Relaxed structures: I41/a CaMoO4(001) on R-3m SnSb2Te4(0001)

3 cells of CaMoO4(001) on 5 of SnSb2Te4(0001), with [110] along [10-10]; the film is strained by +1.9% and −2.0% in the plane and +0.2% along its normal. The learned potential PET-MAD placed the film on the substrate, for up to three pairs of terminations. DFT then relaxed up to 6 Å on each side of the interface, with the rest of the substrate held and the rest of the film rigid, and the same atoms of each slab alone.

The interface (21 Ca, 21 Mo, 84 O, 20 Sb, 10 Sn and 40 Te atoms), relaxed in r2SCAN+rVV10:
196
Lattice="0 7.5049 0 -10.8323 -3.7524 0 0 0 60.48" pbc="T T F"
Te -8.664 -2.498 6.913
Te -10.831 1.255 6.913
Te -6.498 1.255 6.913
Te -2.165 1.255 6.913
Te -4.331 5.007 6.913
Sb -10.828 -3.746 8.578
Sb -8.662 0.007 8.578
Sb -4.329 0.007 8.578
Sb -6.495 3.759 8.578
Sb -2.162 3.759 8.578
Te -6.501 -1.249 10.561
Te -8.668 2.504 10.561
Te -4.335 2.504 10.561
Te -0.002 2.504 10.561
Te -2.168 6.256 10.561
Sn -8.666 -2.502 12.434
Sn -6.499 1.251 12.434
Sn -2.167 1.251 12.434
Sn -4.333 5.003 12.434
Sn 0 5.003 12.434
Te -8.666 0 14.315
Te -4.333 0 14.315
Te 0 0 14.315
Te -6.499 3.752 14.315
Te -2.167 3.752 14.315
Sb -6.499 -1.251 16.29
Sb -8.666 2.502 16.29
Sb -4.333 2.502 16.29
Sb 0 2.502 16.29
Sb -2.167 6.254 16.29
Te -8.666 -2.502 17.948
Te -6.499 1.251 17.948
Te -2.167 1.251 17.948
Te -4.333 5.003 17.948
Te 0 5.003 17.948
Te -8.666 0 21.024
Te -4.333 0 21.024
Te 0 0 21.024
Te -6.499 3.752 21.024
Te -2.167 3.752 21.024
Sb -6.499 -1.251 22.682
Sb -8.666 2.502 22.682
Sb -4.333 2.502 22.682
Sb 0 2.502 22.682
Sb -2.167 6.254 22.682
Te -8.666 -2.502 24.657
Te -6.499 1.251 24.657
Te -2.167 1.251 24.657
Te -4.333 5.003 24.657
Te 0 5.003 24.657
Sn -8.666 0 26.538
Sn -4.333 0 26.538
Sn 0 0 26.538
Sn -6.499 3.752 26.538
Sn -2.167 3.752 26.538
Te -10.804 -1.261 28.407
Te -8.635 2.516 28.439
Te -4.367 2.509 28.424
Te -2.17 6.232 28.401
Te -6.523 -1.231 28.451
Sb -8.691 -2.447 30.433
Sb -2.176 1.266 30.358
Sb -4.321 5.044 30.391
Sb -0.022 5.044 30.359
Sb -6.496 1.303 30.461
Te -2.151 3.752 31.941
Te -0.092 -0.002 32.024
Te -8.699 0.03 32.09
Te -4.252 0.036 32.064
Te -6.483 3.797 32.09
O -9.783 -2.253 34.736
O -5.769 -1.439 34.722
O -6.22 1.42 34.706
O -9.323 2.396 34.709
O -2.595 5.182 34.749
O -2.141 2.34 34.762
Ca -9.569 0.045 35.694
Mo -5.981 0 35.697
Ca -2.365 0.018 35.698
Mo -9.571 3.81 35.708
Ca -5.982 3.762 35.691
Mo -2.364 3.767 35.753
O -7.5 -0.287 36.621
O -4.451 0.325 36.597
O -3.903 3.464 36.64
O -8.05 4.096 36.629
O -0.824 4.086 36.632
O -0.273 7.229 36.596
O -9.943 -1.571 37.508
O -9.221 1.627 37.505
O -2.002 1.628 37.508
O -6.335 2.18 37.506
O -5.612 5.374 37.507
O -2.721 5.926 37.506
Ca -7.776 -1.848 38.457
Mo -7.777 1.904 38.501
Ca -4.173 1.891 38.454
Mo -0.555 1.907 38.501
Mo -4.168 5.649 38.5
Ca -0.551 5.663 38.453
O -4.467 -0.374 39.442
O -7.478 0.424 39.446
O -0.256 0.425 39.442
O -8.077 3.381 39.449
O -0.854 3.383 39.449
O -3.87 4.174 39.45
O -9.271 -1.461 40.306
O -9.896 1.514 40.307
O -2.675 1.514 40.307
O -5.661 2.291 40.306
O -6.285 5.266 40.307
O -2.05 6.044 40.306
Mo -9.585 0.025 41.246
Mo -2.363 0.025 41.246
Mo -5.974 3.778 41.246
Ca -5.973 0.025 41.296
Ca -9.584 3.778 41.296
Ca -2.362 3.778 41.296
O -3.772 -0.329 42.257
O -8.173 0.374 42.255
O -0.951 0.374 42.255
O -7.383 3.423 42.257
O -0.161 3.423 42.257
O -4.562 4.126 42.255
O -9.187 -2.204 43.156
O -6.368 -1.501 43.157
O -5.576 1.549 43.156
O -9.978 2.252 43.157
O -2.757 2.252 43.157
O -1.966 5.301 43.156
Ca -7.778 1.901 44.118
Ca -0.556 1.901 44.118
Ca -4.167 5.653 44.118
Mo -7.778 -1.85 44.167
Mo -4.168 1.903 44.167
Mo -0.557 5.655 44.167
O -8.089 -0.363 45.109
O -3.857 0.415 45.106
O -4.479 3.39 45.109
O -7.467 4.168 45.106
O -0.246 4.168 45.106
O -0.868 7.142 45.109
O -9.896 -2.239 45.969
O -5.661 -1.461 45.967
O -6.285 1.514 45.969
O -9.271 2.291 45.967
O -2.05 2.291 45.967
O -2.675 5.266 45.969
Mo -5.974 0.025 46.907
Mo -9.585 3.778 46.907
Mo -2.363 3.778 46.907
Ca -9.584 0.025 46.957
Ca -2.362 0.025 46.957
Ca -5.973 3.778 46.957
O -7.383 -0.329 47.919
O -4.562 0.374 47.917
O -3.772 3.423 47.919
O -8.173 4.126 47.917
O -0.951 4.126 47.917
O -0.161 7.176 47.919
O -9.973 -1.524 48.841
O -9.194 1.572 48.841
O -1.973 1.572 48.841
O -6.363 2.228 48.841
O -5.583 5.324 48.841
O -2.752 5.981 48.841
Ca -7.781 -1.852 49.809
Mo -7.779 1.902 49.846
Ca -4.17 1.9 49.809
Mo -0.557 1.902 49.846
Mo -4.168 5.655 49.846
Ca -0.559 5.653 49.809
O -4.457 -0.33 50.747
O -7.499 0.38 50.745
O -0.277 0.38 50.745
O -8.068 3.422 50.747
O -0.846 3.422 50.747
O -3.888 4.133 50.745
O -9.338 -1.537 51.679
O -9.843 1.587 51.68
O -2.622 1.587 51.68
O -5.727 2.216 51.679
O -6.232 5.339 51.68
O -2.117 5.968 51.679
Ca -5.981 0.023 52.524
Ca -9.592 3.776 52.524
Ca -2.371 3.776 52.524
Mo -9.594 0.024 52.563
Mo -2.372 0.024 52.563
Mo -5.983 3.776 52.563
O -3.801 -0.155 53.554
O -8.165 0.206 53.553
O -0.943 0.206 53.553
O -7.412 3.597 53.554
O -0.19 3.597 53.554
O -4.554 3.958 53.553

The strained slab of I41/a CaMoO4(001) alone (21 Ca, 21 Mo and 84 O atoms), relaxed in r2SCAN+rVV10:
126
Lattice="0 7.5049 0 -10.8323 -3.7524 0 0 0 32" pbc="T T F"
O -9.808 -2.284 6.581
O -5.748 -1.402 6.58
O -6.197 1.468 6.581
O -9.358 2.35 6.581
O -2.137 2.35 6.581
O -2.587 5.221 6.581
Ca -9.584 0.032 7.599
Mo -5.972 0.033 7.555
Ca -2.362 0.032 7.599
Mo -9.583 3.785 7.555
Ca -5.973 3.785 7.599
Mo -2.362 3.785 7.555
O -7.493 -0.276 8.474
O -4.452 0.341 8.475
O -3.882 3.477 8.474
O -8.063 4.094 8.475
O -0.841 4.094 8.475
O -0.272 7.229 8.474
O -9.945 -1.556 9.39
O -9.222 1.621 9.391
O -2 1.621 9.391
O -6.334 2.197 9.39
O -5.611 5.373 9.391
O -2.723 5.949 9.39
Ca -7.778 -1.843 10.329
Ca -4.167 1.909 10.329
Ca -0.556 5.661 10.329
Mo -7.778 1.909 10.383
Mo -0.556 1.909 10.383
Mo -4.167 5.661 10.383
O -4.471 -0.363 11.323
O -7.473 0.429 11.322
O -0.251 0.429 11.322
O -8.082 3.389 11.323
O -0.861 3.389 11.323
O -3.862 4.182 11.322
O -9.271 -1.455 12.191
O -9.896 1.52 12.192
O -2.674 1.52 12.192
O -5.66 2.298 12.191
O -6.285 5.273 12.192
O -2.05 6.05 12.191
Mo -9.584 0.032 13.131
Mo -2.363 0.032 13.131
Mo -5.973 3.784 13.131
Ca -5.973 0.032 13.18
Ca -9.584 3.784 13.18
Ca -2.362 3.784 13.18
O -3.772 -0.323 14.142
O -8.172 0.38 14.14
O -0.951 0.38 14.14
O -7.383 3.43 14.142
O -0.161 3.43 14.142
O -4.562 4.133 14.14
O -9.187 -2.197 15.041
O -6.367 -1.494 15.042
O -5.576 1.555 15.041
O -9.978 2.258 15.042
O -2.756 2.258 15.042
O -1.965 5.308 15.041
Ca -7.777 1.908 16.003
Ca -0.556 1.908 16.003
Ca -4.166 5.66 16.003
Mo -7.778 -1.843 16.052
Mo -4.167 1.91 16.052
Mo -0.556 5.662 16.052
O -8.089 -0.356 16.994
O -3.856 0.422 16.99
O -4.478 3.396 16.994
O -7.467 4.174 16.99
O -0.246 4.174 16.99
O -0.868 7.149 16.994
O -9.896 -2.232 17.854
O -5.66 -1.455 17.852
O -6.285 1.52 17.854
O -9.271 2.298 17.852
O -2.05 2.298 17.852
O -2.674 5.273 17.854
Ca -9.584 0.032 18.842
Mo -5.973 0.032 18.792
Ca -2.362 0.032 18.842
Mo -9.584 3.784 18.792
Ca -5.973 3.784 18.842
Mo -2.363 3.784 18.792
O -7.383 -0.323 19.803
O -4.562 0.38 19.802
O -3.772 3.43 19.803
O -8.172 4.133 19.802
O -0.951 4.133 19.802
O -0.161 7.182 19.803
O -9.973 -1.518 20.726
O -9.194 1.579 20.726
O -1.972 1.579 20.726
O -6.362 2.235 20.726
O -5.583 5.331 20.726
O -2.752 5.987 20.726
Ca -7.78 -1.846 21.694
Mo -7.779 1.909 21.731
Ca -4.17 1.907 21.694
Mo -0.557 1.909 21.731
Mo -4.168 5.661 21.731
Ca -0.559 5.659 21.694
O -4.456 -0.323 22.632
O -7.499 0.387 22.63
O -0.277 0.387 22.63
O -8.067 3.429 22.632
O -0.846 3.429 22.632
O -3.888 4.139 22.63
O -6.232 -2.159 23.565
O -9.338 -1.53 23.564
O -9.843 1.593 23.565
O -2.621 1.593 23.565
O -5.727 2.222 23.564
O -2.116 5.974 23.564
Mo -9.593 0.031 24.448
Ca -5.981 0.03 24.409
Mo -2.372 0.031 24.448
Ca -9.592 3.782 24.409
Mo -5.982 3.783 24.448
Ca -2.37 3.782 24.409
O -3.801 -0.148 25.438
O -8.164 0.212 25.438
O -0.943 0.212 25.438
O -7.412 3.604 25.438
O -0.19 3.604 25.438
O -4.554 3.965 25.438
